Relaxed structures from a DFT study of these cases:
- an O vacancy with added H near the interface of amorphous HfO2 on amorphous In2O3
- an O vacancy near the interface of amorphous HfO2 on amorphous In2O3

They can include metastable forms and reference structures, such as a clean host or a free molecule. Learned potentials proposed many of the starting structures, and made any amorphous part.

A periodic cell (Hf40In52O158), relaxed in r2SCAN:
250
Lattice="11 0 0 0 11 0 0 0 26.2338" pbc="T T T"
Hf 7.696 8.17 0.23
O 5.832 9.519 0.212
Hf 5.428 5.601 0.257
O 9.51 7.21 0.302
O 10.932 4.606 0.399
O 1.047 0.888 0.51
O 3.755 6.576 0.522
In 9.815 0.247 0.647
O 7.718 0.859 0.714
In 1.707 5.768 0.782
O 2.677 3.741 0.964
O 2.784 9.765 1.076
In 0.727 2.925 1.327
In 5.702 0.408 1.351
In 4.286 8.382 1.473
O 3.759 1.348 1.555
O 6.368 7.298 1.614
O 8.632 9.384 1.662
O 9.858 2.043 1.842
In 10.682 8.423 1.919
In 7.898 2.967 2.006
O 5.507 4.709 2.026
O 1.503 7.437 2.153
In 2.097 0.233 2.415
O 6.076 2.103 2.574
In 4.154 3.164 2.653
O 0.986 4.925 2.848
O 8.191 4.859 2.927
O 0.138 10.317 3.022
O 1.332 2.061 3.231
O 5.541 10.225 3.155
In 7.41 9.278 3.313
In 6.411 6.024 3.409
O 4.205 7.577 3.45
In 10.079 5.435 3.556
O 10.001 7.553 3.748
In 10.243 1.546 3.873
In 2.307 6.59 3.876
O 8.207 2.14 4.064
O 3.47 4.608 4.145
O 2.635 10.65 4.434
In 6.295 1.068 4.528
O 7.098 7.659 4.471
O 4.323 2.095 4.598
In 1.544 3.721 4.595
O 10.4 3.553 4.709
In 4.178 9.149 4.869
O 7.826 10.555 4.888
In 0.738 9.727 5.014
O 6.358 5.095 5.374
O 2.167 8.192 5.399
In 8.251 3.688 5.515
O 9.172 5.6 5.643
O 1.284 5.691 5.579
In 8.892 7.632 5.613
O 10.649 0.586 5.651
In 4.732 3.813 5.794
In 3.158 0.982 6.061
O 5.042 10.769 6.125
O 6.646 2.484 6.203
O 1.798 2.688 6.388
O 10.298 9.011 6.463
In 8.907 10.693 6.623
O 4.553 7.992 6.666
In 10.745 5.056 6.939
In 5.978 6.425 7.083
In 2.596 6.886 7.11
O 7.506 7.98 7.172
O 4.146 5.283 7.276
O 9.613 3.248 7.421
O 1.838 0.006 7.494
In 0.284 1.712 7.473
O 4.158 2.417 7.45
In 5.674 9.444 7.849
In 5.977 1.486 7.875
O 1.53 5.178 8.149
O 7.355 10.86 8.088
O 10.046 0.248 8.342
O 10.078 6.556 8.282
In 0.283 9.388 8.44
In 2.94 3.743 8.509
O 7.258 5.277 8.599
O 1.728 7.853 8.892
O 4.704 0.071 9.018
In 8.243 7.257 9.026
O 5.832 7.794 9.148
O 1.456 2.32 9.322
In 8.646 3.589 9.329
In 2.665 0.534 9.461
O 6.599 2.541 9.598
In 0.585 6.091 9.745
O 9.497 8.946 9.676
In 8.631 10.924 9.977
O 10.35 4.44 10.139
O 4.007 4.184 10.229
In 5.98 4.653 10.15
O 1.133 10.348 10.184
O 9.262 1.913 10.661
In 5.553 1.02 10.869
O 6.667 10.19 10.922
In 0.288 2.847 11.095
O 7.84 7.318 11.15
In 5.779 8.211 11.168
O 3.548 1.117 11.333
In 1.718 8.797 11.311
O 7.68 4.412 11.428
O 1.642 4.944 11.544
O 0.304 7.256 11.465
O 5.5 6.104 11.684
In 9.537 8.319 11.794
O 3.585 8.207 12.015
In 3.63 5.223 12.094
O 9.052 10.318 12.084
In 8.278 2.732 12.483
O 6.689 1.369 12.551
O 0.932 1.64 12.76
In 7.502 6.017 12.808
O 10.232 3.724 12.936
In 0.144 5.575 12.935
In 3.017 2.15 13.071
O 0.796 9.447 13.104
O 4.527 3.557 13.155
O 6.113 8.606 13.239
In 7.165 10.415 13.153
O 3.492 8.7 13.405
O 9.444 6.911 13.457
In 10.393 10.894 13.549
O 9.262 1.589 14.022
O 1.687 3.881 14.208
O 3.958 5.929 14.157
O 7.278 3.588 14.32
O 3.654 0.805 14.514
In 2.253 10.202 14.527
Hf 0.184 2.631 14.592
O 6.472 6.149 14.632
O 9.072 9.373 14.663
O 0.727 6.315 14.807
Hf 4.846 7.841 14.751
Hf 5.395 4.215 14.877
O 6.964 0.257 15.14
O 0.599 0.527 15.177
Hf 10.421 7.888 15.3
Hf 2.436 5.43 15.53
Hf 7.979 2.129 15.638
O 9.725 3.549 15.707
O 1.23 8.742 15.652
O 3.933 9.571 15.847
O 6.439 8.427 15.876
O 3.626 3.775 15.956
Hf 4.935 0.489 16.141
O 5.919 2.474 16.245
O 9.198 6.41 16.289
O 3.458 7.075 16.327
Hf 8.132 9.966 16.514
O 9.205 0.721 16.576
O 0.952 2.453 16.609
Hf 7.204 6.754 16.621
O 5.777 5.231 16.782
O 10.043 9.14 16.96
Hf 9.416 4.605 17.342
Hf 2.354 8.465 17.309
Hf 0.185 0.739 17.363
O 1.818 4.997 17.398
O 8.073 3.092 17.53
O 6.257 10.612 17.459
O 3.676 1.02 17.565
Hf 2.624 3.053 17.665
O 7.864 8.261 17.866
O 1.511 10.308 17.888
Hf 6.294 3.857 18.078
O 0.753 7.404 18.07
O 7.711 5.495 18.33
O 4.464 3.269 18.58
O 10.675 4.387 18.788
O 8.518 10.323 18.786
O 1.563 1.602 18.936
Hf 10.045 8.532 18.922
O 10.142 1.506 19.012
O 3.24 8.963 19.13
Hf 6.607 9.602 19.13
Hf 2.962 0.061 19.371
Hf 1.277 5.773 19.359
O 5.855 7.76 19.38
O 2.183 3.827 19.634
O 3.201 6.211 19.604
O 9.088 7.128 19.936
O 4.991 10.639 19.918
Hf 0.291 2.863 20.126
O 6.133 4.424 20.116
Hf 7.158 6.354 20.276
O 10.524 9.888 20.301
Hf 8.982 0.549 20.397
Hf 4.127 3.582 20.544
Hf 4.051 7.63 20.542
O 7.228 1.752 20.557
O 0.507 7.436 20.573
O 3.688 1.62 20.796
O 7.23 10.184 21.036
O 0.34 4.885 21.156
O 1.974 10.662 21.196
O 9.623 2.431 21.314
O 8.469 5.07 21.305
Hf 5.669 0.705 21.545
O 5.494 6.634 21.563
Hf 7.477 3.426 21.828
Hf 0.885 9.046 21.777
Hf 9.931 6.481 21.851
O 1.13 2.417 21.972
O 3.245 4.677 21.954
O 7.825 7.54 21.994
O 2.791 7.988 22.076
O 5.408 2.778 22.155
O 9.331 0.09 22.362
O 10.027 8.482 22.646
O 4.277 10.859 22.707
Hf 2.527 1.025 22.797
Hf 8.066 9.524 22.877
Hf 1.358 4.412 23
O 6.49 4.746 23.177
O 0.651 6.419 23.183
Hf 10.263 1.728 23.271
Hf 6.56 6.762 23.434
O 6.8 0.278 23.471
O 8.258 2.732 23.493
Hf 4.467 4.38 23.609
O 6.175 8.792 23.624
O 0.85 0.52 23.775
O 3.013 2.798 23.784
O 9.186 6.254 23.897
O 1.164 8.969 23.855
O 10.794 3.605 23.981
O 4.645 6.394 24.103
Hf 2.634 7.265 24.085
O 2.551 5.198 24.431
Hf 5.043 10.271 24.54
Hf 10.461 7.85 24.721
O 3.165 0.44 24.833
O 8.571 8.99 24.792
O 3.518 8.915 24.912
O 9.389 1.065 24.995
Hf 7.456 1.732 25.09
In 9.397 4.68 25.268
O 5.492 1.145 25.524
O 4.966 3.902 25.514
O 6.935 6.528 25.463
Hf 1.78 10.133 25.526
O 1.233 7.269 25.62
In 3.535 2.273 25.854
O 7.87 3.529 26.124
O 10.885 9.516 26.223

A periodic cell (HHf40In52O158, charge +1), relaxed in r2SCAN:
251
Lattice="11 0 0 0 11 0 0 0 26.2338" pbc="T T T"
O 7.739 3.742 0.016
O 9.528 7.082 0.219
Hf 7.721 8.115 0.181
Hf 5.707 5.354 0.279
O 5.858 9.451 0.283
O 0.02 4.551 0.367
In 1.86 5.644 0.483
O 3.978 6.339 0.465
O 1.046 0.795 0.611
In 9.846 0.233 0.679
O 7.715 0.892 0.831
O 2.702 3.642 1.008
O 2.794 9.627 1.147
In 4.311 8.204 1.294
In 5.686 0.327 1.432
In 0.733 2.899 1.433
O 3.742 1.247 1.626
O 6.554 7.108 1.573
O 8.688 9.331 1.614
In 10.755 8.274 1.841
O 9.879 2.007 1.949
O 1.537 7.159 2.008
In 7.88 2.87 2.062
O 5.599 4.56 2.099
In 2.1 0.127 2.473
O 6.069 1.995 2.687
In 4.181 3.055 2.692
O 0.941 4.681 2.902
O 0.216 10.102 3.029
O 8.181 4.692 3.18
O 1.313 1.921 3.328
O 4.322 7.434 3.331
In 7.519 9.25 3.285
O 5.619 10.168 3.262
In 6.306 6.036 3.432
In 10.125 5.349 3.607
In 2.378 6.398 3.716
O 10.02 7.451 3.685
In 10.246 1.49 3.995
O 8.214 2.01 4.119
O 3.486 4.518 4.135
O 7.117 7.645 4.431
O 2.671 10.552 4.523
In 6.316 0.951 4.618
In 1.585 3.577 4.643
O 4.303 2.015 4.667
In 4.253 9.041 4.782
O 10.4 3.466 4.915
O 7.922 10.447 4.929
In 0.774 9.554 5.001
O 2.257 8.023 5.162
In 8.113 3.749 5.32
O 6.308 5.095 5.391
O 1.275 5.592 5.5
In 8.889 7.577 5.561
O 10.721 0.457 5.714
O 9.181 5.559 5.68
In 4.753 3.72 5.827
O 5.098 10.702 6.142
In 3.199 0.867 6.154
O 6.658 2.466 6.23
O 1.836 2.568 6.446
O 10.346 8.865 6.443
O 4.586 7.94 6.608
In 8.992 10.548 6.676
In 10.764 4.839 6.84
In 2.608 6.729 6.88
O 7.562 7.929 7.143
O 4.113 5.216 7.201
In 5.957 6.365 7.181
O 4.201 2.347 7.494
In 0.332 1.614 7.573
O 1.887 10.922 7.645
O 9.807 3.137 7.674
In 5.691 9.402 7.84
In 6.035 1.46 7.949
O 1.497 5.009 8.09
O 7.407 10.817 8.079
O 10.116 0.117 8.414
O 1.565 7.708 8.373
In 2.941 3.64 8.541
O 9.822 5.988 8.489
In 0.441 9.409 8.547
O 7.197 5.193 8.596
In 8.188 7.246 9.045
O 4.71 10.973 9.028
O 5.926 7.729 9.082
O 1.52 2.166 9.396
In 9.048 3.989 9.435
In 0.643 6.197 9.536
In 2.711 0.377 9.646
O 9.632 8.81 9.602
O 6.502 2.338 9.752
In 8.63 10.887 10
O 4.038 4.356 10.098
In 6.068 4.391 10.18
O 1.421 9.949 10.418
O 9.416 1.901 10.623
O 10.757 4.541 10.557
O 6.685 10.051 10.865
In 5.532 0.843 10.958
In 5.694 8.024 11.146
In 0.431 2.647 11.2
O 7.943 7.375 11.151
O 7.947 4.304 11.272
O 3.607 7.433 11.272
O 3.56 1.172 11.425
O 0.632 7.077 11.386
O 5.799 5.895 11.679
In 9.792 8.253 11.68
In 2.054 8.62 11.901
O 1.988 4.186 12.036
In 3.734 5.412 11.951
O 9.081 10.261 12.015
In 8.36 2.591 12.426
O 6.791 1.224 12.527
In 0.233 5.338 12.674
In 7.694 5.911 12.683
O 0.955 1.413 12.899
O 10.302 3.524 13.024
In 2.991 2.416 13.102
O 4.62 3.701 13.103
O 5.856 8.686 13.171
O 0.232 8.973 13.183
In 7.215 10.273 13.157
O 9.581 6.729 13.26
In 10.426 10.874 13.472
O 3.136 9.151 13.602
O 9.204 1.47 14.067
O 4.041 6.142 14.118
O 7.301 3.544 14.169
O 6.792 6.099 14.536
O 0.877 6.34 14.457
O 1.653 3.709 14.61
O 3.611 1.126 14.708
Hf 0.112 2.54 14.734
Hf 5.501 4.388 14.746
Hf 4.569 8.159 14.708
O 8.884 9.272 14.677
Hf 10.496 7.824 14.911
In 2.241 10.505 14.898
O 6.843 0.294 15.139
O 0.426 0.473 15.287
Hf 2.479 5.552 15.419
Hf 7.902 2.193 15.607
O 1.111 8.758 15.649
O 9.692 3.563 15.712
O 6.262 8.495 15.817
O 3.741 3.988 15.879
O 3.912 9.782 16.078
Hf 4.94 0.638 16.221
O 5.897 2.603 16.227
O 9.293 6.526 16.18
O 3.356 7.227 16.288
Hf 7.212 6.875 16.409
Hf 8.08 10.023 16.43
O 9.02 0.823 16.649
O 5.761 5.444 16.666
O 0.853 2.294 16.927
O 10.087 9.605 17.117
Hf 9.387 4.733 17.271
O 1.76 5.088 17.278
Hf 2.21 8.504 17.318
Hf 2.641 3.178 17.389
Hf 10.916 0.582 17.493
O 8.002 3.261 17.462
O 6.343 10.756 17.549
O 3.609 1.212 17.668
O 1.662 10.443 17.704
O 7.893 8.404 17.752
Hf 6.229 4.05 17.969
O 0.667 7.418 18.09
O 7.695 5.665 18.207
O 4.364 3.535 18.453
O 10.566 4.484 18.792
Hf 10.011 8.607 18.882
O 9.867 1.622 19.055
O 3.077 8.883 19.197
Hf 6.609 9.657 19.168
O 8.557 10.223 19.207
Hf 2.935 0.024 19.312
Hf 1.197 5.745 19.305
O 1.999 3.652 19.45
O 5.824 7.831 19.352
O 1.129 1.12 19.505
O 3.203 5.962 19.656
O 4.896 10.633 19.815
H 0.626 0.344 19.91
O 9.096 7.162 19.913
O 6.106 4.534 19.999
O 10.949 9.883 20.09
Hf 0.107 2.916 20.152
Hf 7.171 6.408 20.165
Hf 3.972 3.783 20.405
Hf 8.694 0.785 20.497
O 7.048 1.945 20.521
Hf 4.025 7.52 20.462
O 3.644 1.732 20.556
O 0.561 7.322 20.599
O 0.274 4.857 21.171
O 6.991 10.427 21.17
Hf 5.404 0.914 21.305
O 8.369 5.168 21.333
O 9.469 2.585 21.39
O 2.173 10.623 21.353
O 5.492 6.575 21.472
Hf 0.985 8.995 21.698
Hf 9.913 6.519 21.819
Hf 7.351 3.554 21.876
O 7.764 7.665 21.936
O 1.002 2.419 22.03
O 5.231 2.981 22.031
O 3.067 4.668 21.974
O 2.855 7.955 22.023
O 9.302 0.136 22.305
O 10.073 8.526 22.555
O 4.422 0.186 22.825
Hf 2.391 1.028 22.888
Hf 8.021 9.578 22.898
Hf 1.26 4.412 23.038
O 0.657 6.454 23.195
Hf 10.167 1.79 23.331
O 6.438 4.756 23.268
Hf 6.485 6.804 23.328
O 8.044 2.629 23.484
Hf 4.385 4.372 23.577
O 6.103 8.799 23.596
O 2.922 2.802 23.841
O 9.212 6.294 23.844
O 1.226 9.02 23.795
O 0.74 0.582 23.868
O 4.548 6.405 23.886
O 6.999 0.103 23.964
O 10.623 3.688 23.978
Hf 2.663 7.283 24.01
O 2.474 5.209 24.515
Hf 10.498 7.865 24.62
Hf 5.075 10.296 24.567
O 8.618 8.932 24.746
O 3.102 0.365 24.875
O 3.575 8.857 24.96
O 9.392 1.238 25.13
Hf 7.401 1.723 25.174
In 9.373 4.845 25.394
O 6.902 6.557 25.354
O 4.944 3.83 25.46
O 1.302 7.385 25.6
Hf 1.795 10.007 25.599
O 5.43 1.136 25.654
In 3.508 2.203 25.883
O 10.861 9.467 26.214

A periodic cell (HHf40In52O158, charge +1), relaxed in r2SCAN:
251
Lattice="11 0 0 0 11 0 0 0 26.2338" pbc="T T T"
Hf 7.725 8.143 0.199
Hf 5.587 5.484 0.295
O 9.53 7.16 0.265
O 5.843 9.484 0.257
O 10.968 4.578 0.392
In 1.806 5.678 0.526
O 3.892 6.446 0.506
O 1.045 0.837 0.579
In 9.831 0.236 0.66
O 7.718 0.892 0.758
O 2.695 3.679 0.99
O 2.781 9.674 1.125
In 5.706 0.359 1.391
In 0.731 2.914 1.41
In 4.314 8.292 1.371
O 3.759 1.282 1.594
O 6.483 7.191 1.597
O 8.666 9.37 1.637
O 9.877 2.004 1.923
In 10.735 8.322 1.866
In 7.894 2.879 2.034
O 1.507 7.21 2.041
O 5.574 4.615 2.079
In 2.1 0.157 2.455
O 6.077 2.025 2.652
In 4.183 3.083 2.68
O 0.947 4.718 2.887
O 0.197 10.159 3.041
O 8.17 4.707 3.151
O 5.594 10.184 3.222
O 1.318 1.948 3.301
In 7.486 9.256 3.298
In 6.317 6.04 3.441
O 4.294 7.467 3.373
In 10.114 5.367 3.582
In 2.361 6.433 3.738
O 9.999 7.471 3.695
In 10.249 1.488 3.969
O 8.213 2.017 4.094
O 3.483 4.533 4.131
O 7.107 7.649 4.446
O 2.658 10.577 4.509
In 6.304 0.969 4.599
O 4.311 2.027 4.648
In 1.576 3.597 4.629
In 4.228 9.062 4.817
O 10.397 3.474 4.875
O 7.885 10.463 4.935
In 0.763 9.589 5.013
O 2.232 8.053 5.2
In 8.123 3.74 5.319
O 6.313 5.094 5.394
O 1.279 5.604 5.507
In 8.884 7.578 5.576
O 10.699 0.478 5.709
O 9.181 5.558 5.658
In 4.748 3.732 5.822
In 3.189 0.885 6.145
O 5.077 10.701 6.134
O 6.659 2.461 6.224
O 1.823 2.575 6.426
O 10.329 8.886 6.446
O 4.572 7.944 6.633
In 8.971 10.564 6.672
In 10.761 4.859 6.839
In 2.599 6.742 6.908
O 4.108 5.221 7.205
In 5.952 6.368 7.193
O 7.553 7.927 7.152
O 4.192 2.359 7.481
In 0.318 1.626 7.564
O 9.787 3.152 7.646
O 1.869 10.928 7.632
In 6.024 1.47 7.95
In 5.677 9.403 7.858
O 1.489 5.02 8.1
O 7.389 10.819 8.083
O 10.099 0.125 8.408
O 1.548 7.713 8.404
In 2.938 3.652 8.546
O 9.815 6.016 8.459
O 7.191 5.185 8.606
In 0.414 9.411 8.55
O 4.695 10.979 9.018
In 8.183 7.254 9.061
O 5.924 7.72 9.091
O 1.504 2.181 9.379
In 9.012 3.998 9.416
In 2.69 0.386 9.633
In 0.617 6.195 9.557
O 9.621 8.811 9.625
O 6.49 2.332 9.758
In 8.615 10.883 9.997
O 4.036 4.337 10.112
In 6.059 4.392 10.2
O 1.404 9.958 10.416
O 10.694 4.567 10.543
O 9.398 1.906 10.613
O 6.659 10.026 10.868
In 5.524 0.824 10.96
In 0.402 2.703 11.175
O 3.593 7.408 11.239
O 7.935 7.352 11.167
In 5.683 8.007 11.16
O 7.923 4.31 11.281
O 3.549 1.171 11.403
O 0.604 7.073 11.418
O 5.784 5.888 11.709
In 9.769 8.241 11.724
In 2.041 8.598 11.865
O 1.95 4.224 11.975
In 3.721 5.407 11.967
O 9.064 10.256 11.998
In 8.335 2.594 12.412
O 6.794 1.194 12.523
In 7.683 5.905 12.726
In 0.233 5.373 12.767
O 0.937 1.447 12.852
O 10.27 3.561 13.013
In 2.962 2.422 13.059
O 4.588 3.687 13.126
O 5.856 8.645 13.194
O 0.228 9.003 13.221
In 7.212 10.242 13.177
O 9.558 6.759 13.322
In 10.42 10.915 13.403
O 3.156 9.086 13.548
O 9.21 1.496 14.046
O 7.266 3.536 14.17
O 4.004 6.089 14.156
O 1.617 3.78 14.504
O 3.601 1.093 14.627
O 6.744 6.062 14.572
O 0.834 6.388 14.57
Hf 0.112 2.569 14.704
Hf 4.551 8.1 14.717
O 8.808 9.288 14.652
Hf 5.451 4.345 14.791
In 2.248 10.478 14.76
Hf 10.479 7.925 15.012
O 6.836 0.305 15.136
O 0.445 0.472 15.217
Hf 2.434 5.506 15.485
Hf 7.898 2.192 15.59
O 9.692 3.566 15.715
O 1.174 8.824 15.658
O 6.215 8.449 15.851
O 3.66 3.905 15.975
O 3.84 9.764 16.057
Hf 4.903 0.629 16.178
O 5.891 2.601 16.23
O 9.269 6.516 16.221
O 3.345 7.188 16.32
Hf 7.182 6.836 16.44
Hf 8.035 10.026 16.451
O 9.031 0.808 16.594
O 5.731 5.389 16.711
O 0.886 2.284 16.829
O 10.076 9.486 16.95
Hf 10.927 0.548 17.344
Hf 9.395 4.726 17.289
O 1.716 5.058 17.33
Hf 2.263 8.541 17.315
O 8.02 3.222 17.477
O 6.223 10.697 17.494
Hf 2.604 3.139 17.567
O 3.643 1.142 17.658
O 7.891 8.358 17.753
O 1.526 10.42 17.935
Hf 6.24 3.991 17.988
O 0.682 7.485 18.099
O 7.681 5.619 18.238
O 4.411 3.409 18.556
O 10.592 4.49 18.806
Hf 9.959 8.607 18.818
O 8.494 10.38 18.835
O 10.168 1.52 19.039
O 3.221 8.947 19.143
Hf 6.603 9.663 19.129
Hf 1.24 5.822 19.339
Hf 3.012 0.005 19.362
O 1.63 1.614 19.367
O 5.877 7.82 19.375
O 2.115 3.889 19.587
O 3.207 6.173 19.608
O 9.088 7.18 19.904
H 2.276 1.964 20.027
O 4.988 10.659 19.965
Hf 0.17 2.975 20.149
O 6.157 4.463 20.063
Hf 7.183 6.388 20.199
O 10.533 9.884 20.25
Hf 8.967 0.587 20.43
Hf 4.138 3.721 20.513
Hf 4.066 7.615 20.508
O 7.229 1.79 20.599
O 0.545 7.406 20.623
O 3.705 1.724 20.788
O 7.216 10.241 21.066
O 0.295 4.909 21.191
O 2.029 10.674 21.232
O 9.572 2.497 21.35
O 8.449 5.125 21.299
O 5.512 6.601 21.506
Hf 5.662 0.773 21.558
Hf 0.89 9.069 21.726
Hf 7.473 3.48 21.844
Hf 9.927 6.523 21.832
O 1.093 2.458 21.994
O 3.201 4.702 21.989
O 7.818 7.593 21.981
O 2.828 8.018 22.04
O 5.399 2.865 22.142
O 9.352 0.117 22.372
O 10.04 8.515 22.631
O 4.285 10.944 22.749
Hf 2.485 1.046 22.831
Hf 8.071 9.544 22.876
Hf 1.334 4.431 23.021
O 6.492 4.765 23.224
O 0.671 6.453 23.204
Hf 10.247 1.768 23.305
Hf 6.522 6.788 23.371
O 6.806 0.321 23.515
O 8.232 2.768 23.529
Hf 4.464 4.38 23.614
O 6.18 8.822 23.636
O 0.826 0.58 23.83
O 3.007 2.806 23.815
O 1.193 9.024 23.809
O 9.224 6.276 23.882
O 10.767 3.643 24.004
O 4.594 6.414 23.976
Hf 2.655 7.297 24.009
O 2.512 5.216 24.513
Hf 5.048 10.293 24.541
Hf 10.491 7.865 24.674
O 8.6 9.005 24.788
O 3.145 0.415 24.876
O 3.55 8.897 24.929
O 9.372 1.111 25.041
Hf 7.441 1.76 25.111
In 9.392 4.734 25.301
O 6.928 6.545 25.404
O 4.98 3.865 25.509
O 5.489 1.125 25.58
O 1.293 7.374 25.598
Hf 1.79 10.074 25.558
In 3.534 2.237 25.875
O 7.827 3.607 26.191
O 10.882 9.496 26.227

A periodic cell (HHf40In52O158, net moment 1 μB), relaxed in r2SCAN:
251
Lattice="11 0 0 0 11 0 0 0 26.2338" pbc="T T T"
O 10.884 9.497 0.015
Hf 7.718 8.15 0.208
Hf 5.573 5.495 0.327
O 9.527 7.153 0.261
O 5.845 9.478 0.255
O 10.993 4.585 0.414
O 3.888 6.468 0.533
In 9.843 0.244 0.629
O 1.072 0.837 0.574
In 1.807 5.709 0.579
O 7.738 0.876 0.748
O 2.724 3.689 0.999
O 2.799 9.678 1.123
In 5.734 0.351 1.392
In 0.767 2.921 1.421
In 4.333 8.303 1.429
O 3.785 1.278 1.6
O 6.497 7.203 1.647
O 8.666 9.338 1.67
O 9.909 1.994 1.892
In 10.717 8.329 1.902
In 7.931 2.871 2.045
O 5.576 4.617 2.105
O 1.502 7.251 2.087
In 2.125 0.154 2.456
O 6.101 2.025 2.642
In 4.189 3.076 2.703
O 1.014 4.756 2.902
O 8.253 4.729 3.029
O 0.198 10.189 3.069
O 5.622 10.162 3.219
O 1.373 1.956 3.293
In 7.484 9.171 3.334
O 4.253 7.498 3.403
In 6.495 5.938 3.455
In 10.152 5.338 3.619
O 10.023 7.46 3.747
In 2.357 6.439 3.792
In 10.287 1.424 3.915
O 8.247 1.991 4.091
O 3.499 4.51 4.182
O 7.153 7.573 4.51
O 2.675 10.555 4.503
In 6.336 0.944 4.569
O 4.345 1.992 4.651
In 1.57 3.605 4.669
O 10.425 3.417 4.762
In 4.229 9.04 4.859
O 7.89 10.425 4.938
In 0.787 9.583 5.038
O 2.235 8.042 5.285
O 6.413 4.998 5.415
In 8.295 3.574 5.512
O 1.265 5.586 5.569
O 10.709 0.464 5.694
O 9.226 5.486 5.675
In 8.952 7.515 5.658
In 4.796 3.705 5.821
In 3.197 0.861 6.137
O 6.688 2.374 6.225
O 5.091 10.674 6.165
O 1.829 2.548 6.443
O 10.362 8.888 6.473
O 4.612 7.9 6.644
In 8.986 10.545 6.664
In 10.752 4.936 7.022
In 2.618 6.722 6.996
In 6.016 6.325 7.15
O 4.174 5.184 7.239
O 7.576 7.88 7.193
O 9.627 3.096 7.421
In 0.322 1.58 7.532
O 4.207 2.324 7.47
O 1.877 10.883 7.606
In 5.998 1.352 7.883
In 5.719 9.314 7.884
O 1.566 5.015 8.135
O 7.398 10.75 8.08
O 10.081 6.465 8.303
O 10.116 0.097 8.397
In 2.962 3.599 8.544
O 7.278 5.133 8.591
O 1.695 7.691 8.579
In 0.369 9.264 8.579
O 4.7 10.934 9.014
In 8.266 7.156 9.091
O 5.935 7.624 9.116
In 8.689 3.48 9.333
O 1.5 2.152 9.361
In 2.654 0.331 9.601
O 6.62 2.366 9.61
In 0.702 6.061 9.714
O 9.558 8.851 9.692
O 10.446 4.352 9.963
In 8.617 10.795 9.994
O 4.037 4.176 10.187
In 6.028 4.471 10.176
O 1.34 9.971 10.441
O 9.323 1.797 10.626
O 6.672 9.988 10.848
In 5.574 0.797 10.871
In 0.347 2.878 11.083
O 7.916 7.293 11.186
In 5.673 7.988 11.171
O 3.594 1.112 11.34
O 7.83 4.256 11.29
O 3.562 7.422 11.256
O 0.456 7.15 11.449
O 1.661 4.73 11.523
O 5.729 5.882 11.737
In 9.684 8.265 11.812
In 1.992 8.599 11.869
In 3.647 5.411 11.962
O 9.035 10.285 12.055
In 8.274 2.582 12.421
O 6.724 1.185 12.505
O 0.958 1.597 12.738
In 7.668 5.848 12.744
O 10.223 3.683 12.863
In 0.224 5.509 12.948
In 3.038 2.229 13.031
O 4.441 3.701 13.119
O 5.825 8.666 13.193
In 7.191 10.247 13.214
O 0.206 9.05 13.291
In 10.485 10.995 13.329
O 9.497 6.788 13.406
O 3.118 9.079 13.556
O 9.267 1.576 14.009
O 7.202 3.506 14.158
O 1.589 3.958 14.223
O 3.977 6.094 14.167
O 3.647 1.021 14.603
Hf 0.122 2.67 14.597
O 6.713 6.034 14.581
O 0.781 6.454 14.74
Hf 4.523 8.106 14.724
O 8.734 9.305 14.658
Hf 5.391 4.334 14.803
In 2.243 10.439 14.833
O 6.887 0.364 15.138
O 0.501 0.56 15.135
Hf 10.438 8.039 15.121
Hf 2.427 5.526 15.525
Hf 7.933 2.223 15.603
O 9.683 3.652 15.646
O 1.199 8.84 15.725
O 6.181 8.441 15.847
O 3.587 3.874 15.932
O 3.867 9.769 16.083
Hf 4.93 0.634 16.188
O 5.894 2.621 16.245
O 9.232 6.547 16.271
O 3.339 7.201 16.34
Hf 7.151 6.845 16.444
Hf 8.074 10.082 16.467
O 9.133 0.838 16.57
O 0.897 2.469 16.593
O 5.696 5.374 16.708
O 10.037 9.371 16.873
Hf 9.399 4.748 17.292
Hf 0.085 0.79 17.384
O 1.737 5.076 17.375
Hf 2.261 8.534 17.395
O 8.033 3.247 17.459
O 6.256 10.738 17.477
O 3.665 1.182 17.627
Hf 2.566 3.148 17.648
O 7.838 8.383 17.764
O 1.514 10.433 17.869
Hf 6.238 4 18
O 0.654 7.5 18.144
O 7.65 5.627 18.244
O 4.397 3.454 18.557
O 10.61 4.459 18.794
Hf 9.895 8.619 18.78
O 8.499 10.393 18.815
O 1.493 1.685 18.94
O 10.044 1.615 18.985
Hf 6.584 9.691 19.122
O 3.165 9.06 19.21
Hf 2.938 0.172 19.352
Hf 1.204 5.829 19.381
O 5.841 7.854 19.375
O 2.128 3.901 19.645
O 3.148 6.282 19.576
O 9.076 7.181 19.894
O 4.971 10.733 19.903
O 6.14 4.47 20.081
Hf 0.239 2.918 20.151
Hf 7.151 6.405 20.209
O 10.5 9.857 20.244
Hf 8.988 0.609 20.421
Hf 4.093 3.672 20.529
Hf 4.037 7.678 20.511
O 7.221 1.787 20.593
O 0.535 7.397 20.677
H 0.259 0.7 20.837
O 3.663 1.706 20.782
O 7.194 10.236 21.056
O 0.284 4.91 21.197
O 1.908 10.765 21.207
O 9.561 2.534 21.349
O 8.426 5.143 21.296
Hf 5.637 0.775 21.533
O 5.491 6.654 21.512
Hf 0.865 9.072 21.739
Hf 7.465 3.481 21.823
Hf 9.905 6.529 21.839
O 1.117 2.509 22.026
O 3.204 4.723 21.993
O 7.813 7.599 21.985
O 5.381 2.847 22.143
O 2.806 8.068 22.058
O 9.312 0.133 22.388
O 10.027 8.526 22.64
O 4.259 10.922 22.726
Hf 2.486 1.075 22.84
Hf 8.05 9.56 22.878
Hf 1.321 4.457 23.034
O 6.471 4.775 23.203
O 0.648 6.465 23.231
Hf 10.237 1.793 23.283
Hf 6.516 6.793 23.378
O 6.785 0.316 23.516
O 8.21 2.769 23.516
Hf 4.456 4.399 23.62
O 6.173 8.825 23.643
O 0.821 0.605 23.821
O 3.02 2.819 23.834
O 1.173 9.039 23.825
O 9.201 6.285 23.892
O 10.753 3.663 24.014
O 4.586 6.433 23.983
Hf 2.647 7.311 24.022
O 2.511 5.232 24.519
Hf 5.043 10.304 24.533
Hf 10.484 7.872 24.685
O 8.595 9.017 24.799
O 3.149 0.427 24.873
O 3.543 8.912 24.922
O 9.374 1.128 25.024
Hf 7.445 1.772 25.106
In 9.404 4.76 25.336
O 6.905 6.554 25.426
O 4.992 3.887 25.518
O 5.496 1.131 25.585
O 1.294 7.386 25.616
Hf 1.798 10.082 25.57
In 3.556 2.244 25.887
O 7.849 3.595 26.189
